Relaxed structures from a DFT study of CH2ICHO adsorbed on Ru(0001)

They can include metastable forms and reference structures, such as a clean host or a free molecule. Learned potentials proposed many of the starting structures, and made any amorphous part.

A slab (C2H3IORu64), relaxed in rev-vdW-DF2 with the first 32 atoms held:
71
Lattice="10.8425 0 0 -5.4212 9.3898 0 0 0 22.5" pbc="T T F"
Ru 0 1.565 6
Ru 2.711 1.565 6
Ru 5.421 1.565 6
Ru 8.132 1.565 6
Ru -1.355 3.912 6
Ru 1.355 3.912 6
Ru 4.066 3.912 6
Ru 6.777 3.912 6
Ru -2.711 6.26 6
Ru 0 6.26 6
Ru 2.711 6.26 6
Ru 5.421 6.26 6
Ru -4.066 8.607 6
Ru -1.355 8.607 6
Ru 1.355 8.607 6
Ru 4.066 8.607 6
Ru 1.355 0.783 8.138
Ru 4.066 0.783 8.138
Ru 6.777 0.783 8.138
Ru 9.487 0.783 8.138
Ru 0 3.13 8.138
Ru 2.711 3.13 8.138
Ru 5.421 3.13 8.138
Ru 8.132 3.13 8.138
Ru -1.355 5.477 8.138
Ru 1.355 5.477 8.138
Ru 4.066 5.477 8.138
Ru 6.777 5.477 8.138
Ru -2.711 7.825 8.138
Ru 0 7.825 8.138
Ru 2.711 7.825 8.138
Ru 5.421 7.825 8.138
Ru -2.696 6.256 10.233
Ru 0.005 1.557 10.265
Ru 2.716 1.559 10.269
Ru 5.421 1.551 10.27
Ru 8.136 1.562 10.271
Ru -1.354 3.912 10.275
Ru 1.366 3.911 10.274
Ru 4.07 3.906 10.261
Ru 6.777 3.905 10.267
Ru 0.008 6.253 10.268
Ru 2.712 6.256 10.28
Ru 5.436 6.257 10.258
Ru -4.057 8.606 10.272
Ru -1.347 8.606 10.275
Ru 1.365 8.599 10.282
Ru 4.058 8.605 10.262
Ru 1.362 0.837 12.338
Ru 4.062 0.776 12.329
Ru 6.784 0.754 12.326
Ru 9.474 0.793 12.326
Ru 0.004 3.124 12.334
Ru 2.69 3.117 12.328
Ru 8.165 3.133 12.329
Ru 6.748 5.425 12.343
Ru -1.35 5.468 12.32
Ru 1.331 5.477 12.335
Ru 0.014 7.82 12.33
Ru 2.69 7.829 12.334
Ru 5.413 7.874 12.348
Ru 5.421 3.107 12.368
Ru 4.081 5.502 12.353
Ru -2.705 7.826 12.371
C 5.711 4.964 14.178
H 4.577 5.363 14.195
O 5.719 3.615 14.335
I -4.133 7.857 14.691
C 6.394 5.695 15.32
H 7.406 5.312 15.495
H 5.809 5.76 16.25

A slab (C2H3IORu64), relaxed in rev-vdW-DF2 with the first 32 atoms held:
71
Lattice="10.8425 0 0 -5.4212 9.3898 0 0 0 22.5" pbc="T T F"
Ru 0 1.565 6
Ru 2.711 1.565 6
Ru 5.421 1.565 6
Ru 8.132 1.565 6
Ru -1.355 3.912 6
Ru 1.355 3.912 6
Ru 4.066 3.912 6
Ru 6.777 3.912 6
Ru -2.711 6.26 6
Ru 0 6.26 6
Ru 2.711 6.26 6
Ru 5.421 6.26 6
Ru -4.066 8.607 6
Ru -1.355 8.607 6
Ru 1.355 8.607 6
Ru 4.066 8.607 6
Ru 1.355 0.783 8.138
Ru 4.066 0.783 8.138
Ru 6.777 0.783 8.138
Ru 9.487 0.783 8.138
Ru 0 3.13 8.138
Ru 2.711 3.13 8.138
Ru 5.421 3.13 8.138
Ru 8.132 3.13 8.138
Ru -1.355 5.477 8.138
Ru 1.355 5.477 8.138
Ru 4.066 5.477 8.138
Ru 6.777 5.477 8.138
Ru -2.711 7.825 8.138
Ru 0 7.825 8.138
Ru 2.711 7.825 8.138
Ru 5.421 7.825 8.138
Ru 6.782 3.91 10.238
Ru 0.009 1.559 10.259
Ru 2.717 1.559 10.268
Ru 5.419 1.561 10.281
Ru 8.139 1.562 10.278
Ru -1.347 3.908 10.278
Ru 1.362 3.914 10.272
Ru 4.071 3.899 10.278
Ru -2.708 6.263 10.28
Ru 0.008 6.257 10.264
Ru 2.712 6.259 10.271
Ru 5.435 6.262 10.277
Ru -4.058 8.605 10.267
Ru -1.349 8.604 10.271
Ru 1.362 8.602 10.264
Ru 4.067 8.6 10.271
Ru 6.767 0.734 12.32
Ru 4.076 0.775 12.329
Ru 2.74 3.144 12.323
Ru 8.105 3.148 12.332
Ru -1.318 5.512 12.32
Ru 1.362 5.484 12.33
Ru 4.037 5.493 12.318
Ru -2.699 7.82 12.328
Ru 0 7.825 12.334
Ru 2.707 7.815 12.33
Ru 5.424 7.792 12.322
Ru 1.379 0.769 12.357
Ru 9.47 0.764 12.35
Ru 5.418 3.126 12.357
Ru 0.008 3.151 12.353
Ru 6.775 5.482 12.353
O 6.77 3.912 13.885
I 0.006 1.542 14.566
C 6.766 4.011 15.255
H -1.981 3.888 15.515
H 5.76 4.126 15.67
C 7.881 3.984 15.985
H 7.823 4.08 17.068

A slab (C2H3IORu64), relaxed in rev-vdW-DF2 with the first 32 atoms held:
71
Lattice="10.8425 0 0 -5.4212 9.3898 0 0 0 22.5" pbc="T T F"
Ru 0 1.565 6
Ru 2.711 1.565 6
Ru 5.421 1.565 6
Ru 8.132 1.565 6
Ru -1.355 3.912 6
Ru 1.355 3.912 6
Ru 4.066 3.912 6
Ru 6.777 3.912 6
Ru -2.711 6.26 6
Ru 0 6.26 6
Ru 2.711 6.26 6
Ru 5.421 6.26 6
Ru -4.066 8.607 6
Ru -1.355 8.607 6
Ru 1.355 8.607 6
Ru 4.066 8.607 6
Ru 1.355 0.783 8.138
Ru 4.066 0.783 8.138
Ru 6.777 0.783 8.138
Ru 9.487 0.783 8.138
Ru 0 3.13 8.138
Ru 2.711 3.13 8.138
Ru 5.421 3.13 8.138
Ru 8.132 3.13 8.138
Ru -1.355 5.477 8.138
Ru 1.355 5.477 8.138
Ru 4.066 5.477 8.138
Ru 6.777 5.477 8.138
Ru -2.711 7.825 8.138
Ru 0 7.825 8.138
Ru 2.711 7.825 8.138
Ru 5.421 7.825 8.138
Ru 0.007 6.249 10.246
Ru -1.357 8.613 10.234
Ru 1.362 8.61 10.25
Ru 0.013 1.567 10.279
Ru 2.714 1.56 10.266
Ru 5.435 1.561 10.276
Ru 8.128 1.561 10.284
Ru -1.349 3.903 10.281
Ru 1.366 3.909 10.274
Ru 4.075 3.907 10.276
Ru 6.789 3.91 10.272
Ru -2.708 6.252 10.267
Ru 2.726 6.257 10.275
Ru 5.435 6.254 10.266
Ru -4.07 8.611 10.261
Ru 4.079 8.599 10.277
Ru 1.363 0.796 12.33
Ru 4.054 0.808 12.317
Ru 9.534 0.805 12.322
Ru 0.022 3.122 12.333
Ru 2.723 3.118 12.337
Ru 5.43 3.123 12.334
Ru 8.132 3.12 12.34
Ru 1.366 5.439 12.319
Ru 4.079 5.475 12.332
Ru 6.749 5.45 12.345
Ru -2.722 7.828 12.344
Ru 0.04 7.801 12.287
Ru 5.425 7.817 12.325
Ru 6.787 0.744 12.406
Ru -1.365 5.459 12.373
Ru 2.734 7.866 12.354
O 1.829 8.816 14.104
C 0.788 7.864 14.273
H 1.24 6.904 14.602
I -2.046 6.809 14.714
H -0.764 9.227 15.049
C -0.308 8.244 15.229
H -0.105 8.058 16.295

A slab (C2H3IORu64), relaxed in rev-vdW-DF2 with the first 32 atoms held:
71
Lattice="10.8425 0 0 -5.4212 9.3898 0 0 0 22.5" pbc="T T F"
Ru 0 1.565 6
Ru 2.711 1.565 6
Ru 5.421 1.565 6
Ru 8.132 1.565 6
Ru -1.355 3.912 6
Ru 1.355 3.912 6
Ru 4.066 3.912 6
Ru 6.777 3.912 6
Ru -2.711 6.26 6
Ru 0 6.26 6
Ru 2.711 6.26 6
Ru 5.421 6.26 6
Ru -4.066 8.607 6
Ru -1.355 8.607 6
Ru 1.355 8.607 6
Ru 4.066 8.607 6
Ru 1.355 0.783 8.138
Ru 4.066 0.783 8.138
Ru 6.777 0.783 8.138
Ru 9.487 0.783 8.138
Ru 0 3.13 8.138
Ru 2.711 3.13 8.138
Ru 5.421 3.13 8.138
Ru 8.132 3.13 8.138
Ru -1.355 5.477 8.138
Ru 1.355 5.477 8.138
Ru 4.066 5.477 8.138
Ru 6.777 5.477 8.138
Ru -2.711 7.825 8.138
Ru 0 7.825 8.138
Ru 2.711 7.825 8.138
Ru 5.421 7.825 8.138
Ru 6.786 3.908 10.25
Ru 0.015 1.567 10.263
Ru 2.72 1.555 10.27
Ru 5.419 1.558 10.272
Ru 8.143 1.572 10.283
Ru -1.349 3.9 10.268
Ru 1.359 3.909 10.274
Ru 4.069 3.912 10.271
Ru 2.72 6.243 10.264
Ru -2.709 6.261 10.267
Ru 0.011 6.259 10.273
Ru 5.433 6.261 10.272
Ru -4.063 8.606 10.266
Ru -1.345 8.604 10.273
Ru 1.358 8.601 10.271
Ru 4.08 8.603 10.271
Ru 1.372 0.783 12.332
Ru 4.042 0.761 12.328
Ru 6.763 0.76 12.336
Ru 9.515 0.786 12.343
Ru 0.022 3.139 12.325
Ru 2.69 3.127 12.326
Ru -1.313 5.501 12.311
Ru 1.362 5.458 12.326
Ru 4.051 5.49 12.318
Ru -2.709 7.84 12.329
Ru -0.024 7.81 12.331
Ru 2.723 7.796 12.34
Ru 5.455 7.811 12.329
Ru 5.393 3.104 12.355
Ru 8.118 3.19 12.363
Ru 6.797 5.467 12.357
O 7.351 4.286 14.114
H 5.247 3.887 14.164
C 6.279 3.587 14.578
I 2.744 9.354 14.558
C 6.277 2.828 15.689
H 5.36 2.327 15.995
H 7.174 2.722 16.3

A slab (C2H3IORu64), relaxed in rev-vdW-DF2 with the first 32 atoms held:
71
Lattice="10.8425 0 0 -5.4212 9.3898 0 0 0 22.5" pbc="T T F"
Ru 0 1.565 6
Ru 2.711 1.565 6
Ru 5.421 1.565 6
Ru 8.132 1.565 6
Ru -1.355 3.912 6
Ru 1.355 3.912 6
Ru 4.066 3.912 6
Ru 6.777 3.912 6
Ru -2.711 6.26 6
Ru 0 6.26 6
Ru 2.711 6.26 6
Ru 5.421 6.26 6
Ru -4.066 8.607 6
Ru -1.355 8.607 6
Ru 1.355 8.607 6
Ru 4.066 8.607 6
Ru 1.355 0.783 8.138
Ru 4.066 0.783 8.138
Ru 6.777 0.783 8.138
Ru 9.487 0.783 8.138
Ru 0 3.13 8.138
Ru 2.711 3.13 8.138
Ru 5.421 3.13 8.138
Ru 8.132 3.13 8.138
Ru -1.355 5.477 8.138
Ru 1.355 5.477 8.138
Ru 4.066 5.477 8.138
Ru 6.777 5.477 8.138
Ru -2.711 7.825 8.138
Ru 0 7.825 8.138
Ru 2.711 7.825 8.138
Ru 5.421 7.825 8.138
Ru 8.129 1.55 10.236
Ru -1.345 3.914 10.247
Ru 6.777 3.908 10.25
Ru 0.013 1.56 10.266
Ru 2.712 1.564 10.272
Ru 5.424 1.566 10.28
Ru 1.368 3.914 10.28
Ru 4.078 3.897 10.286
Ru -2.711 6.266 10.278
Ru 0.006 6.257 10.273
Ru 2.708 6.257 10.28
Ru 5.431 6.266 10.276
Ru -4.061 8.611 10.267
Ru -1.35 8.607 10.277
Ru 1.366 8.602 10.264
Ru 4.07 8.59 10.263
Ru 6.766 0.748 12.319
Ru 1.39 0.769 12.348
Ru 4.068 0.789 12.337
Ru 9.49 0.767 12.342
Ru 2.721 3.129 12.337
Ru 8.138 3.171 12.287
Ru -1.323 5.5 12.318
Ru 1.355 5.493 12.336
Ru 4.034 5.498 12.322
Ru -2.709 7.834 12.333
Ru 0.004 7.841 12.337
Ru 2.701 7.817 12.331
Ru 5.428 7.825 12.326
Ru 0.025 3.125 12.374
Ru 5.451 3.154 12.409
Ru 6.732 5.471 12.358
O 6.377 4.204 14.105
C 7.722 3.786 14.28
H -2.517 4.662 14.603
I -0.773 1.852 14.707
H 7.321 1.765 15.057
C 7.946 2.652 15.233
H 8.024 2.919 16.297
